Relaxed surfaces of YScO2 (R-3m)

Miller indices refer to the conventional cell with roughly a = 3.6 Å, c = 18.4 Å. A slab's termination, or an adsorbate's site, needn't be the most stable one. Unless it was free, the lattice is the bulk crystal's, which may come from another functional.

A (0001) slab with Sc beyond the crystal's formula (O4Sc3Y2), relaxed in r2SCAN:
9
Lattice="3.5591 0 0 -1.7795 3.0822 0 0 0 27.4837" pbc="T T F"
Sc 0 0 7.737
O 0 0 9.659
Y 1.78 1.027 10.74
O 0 2.055 11.713
Sc 0 2.055 13.742
O 0 2.055 15.771
Y 0 0 16.743
O 1.78 1.027 17.825
Sc 1.78 1.027 19.747

A (0001) slab with ScY2 beyond the crystal's formula (O2Sc2Y3), relaxed in r2SCAN:
7
Lattice="3.5591 0 0 -1.7795 3.0822 0 0 0 27.4837" pbc="T T F"
Y 0 0 8.086
Sc 1.78 1.027 10.69
O 1.78 1.027 12.691
Y 0 2.055 13.742
O 0 0 14.793
Sc 0 0 16.794
Y 1.78 1.027 19.397

A (0001) slab with ScY3 beyond the crystal's formula (O6Sc4Y6), relaxed in r2SCAN:
16
Lattice="3.5591 0 0 0 6.1645 0 0 0 27.4837" pbc="T T F"
Y 0 6.11 8.104
Y 1.78 3.171 8.196
O 1.78 1.071 8.268
Sc 1.78 0.995 10.653
Sc 0 4.176 10.761
O 1.78 0.957 12.646
O 0 4.175 12.75
Y 0 2.047 13.644
Y 1.78 5.145 13.839
O 1.78 3.017 14.733
O 0 0.07 14.838
Sc 1.78 3.016 16.723
Sc 0 0.032 16.831
O 0 6.121 19.215
Y 0 4.021 19.288
Y 1.78 1.082 19.379

A (0001) slab with Y2 beyond the crystal's formula (O8Sc4Y6), relaxed in r2SCAN:
18
Lattice="3.5591 0 0 0 6.1645 0 0 0 27.4837" pbc="T T F"
O 1.78 1.02 7.167
O 0 4.129 7.163
Y 1.78 3.086 7.74
Y 0 0.009 7.804
Sc 1.78 1.116 10.728
Sc 0 4.036 10.759
O 1.78 0.931 12.671
O 0 4.201 12.72
Y 0 2.053 13.638
Y 1.78 5.139 13.846
O 0 0.096 14.813
O 1.78 2.991 14.764
Sc 1.78 3.156 16.725
Sc 0 6.076 16.756
Y 1.78 1.018 19.679
Y 0 4.106 19.743
O 0 0.007 20.316
O 1.78 3.063 20.321

A (0001) slab with Y2 beyond the crystal's formula (O8Sc4Y6), relaxed in r2SCAN:
18
Lattice="3.5591 0 0 0 6.1645 0 0 0 29.549" pbc="T T F"
O 0 0.092 7.992
Y 1.78 5.205 8.743
Y 0 1.955 9.014
O 0 4.033 9.651
Sc 0 4.117 11.679
Sc 1.78 1.006 11.796
O 1.78 1.022 13.748
O 0 4.116 13.723
Y 0 0 14.774
Y 1.78 3.082 14.774
O 0 2.049 15.826
O 1.78 5.143 15.801
Sc 1.78 5.158 17.753
Sc 0 2.047 17.87
O 0 2.132 19.898
Y 0 4.209 20.535
Y 1.78 0.96 20.806
O 0 6.072 21.556

A (0001) slab with Y2O2 beyond the crystal's formula (O10Sc4Y6), relaxed in r2SCAN:
20
Lattice="3.5591 0 0 0 6.1645 0 0 0 29.549" pbc="T T F"
O 0 6.108 7.813
Y 1.78 0.926 8.589
Y 0 4.207 8.815
O 0 2.117 9.653
O 1.78 5.088 9.749
Sc 0 2.039 11.681
Sc 1.78 5.162 11.785
O 0 2.028 13.71
O 1.78 5.164 13.775
Y 1.78 3.07 14.728
Y 0 0.012 14.821
O 1.78 1.055 15.839
O 0 4.083 15.774
Sc 0 4.085 17.764
Sc 1.78 1.043 17.868
O 0 4.158 19.8
O 1.78 0.965 19.896
Y 1.78 5.04 20.734
Y 0 2.157 20.96
O 1.78 3.139 21.736
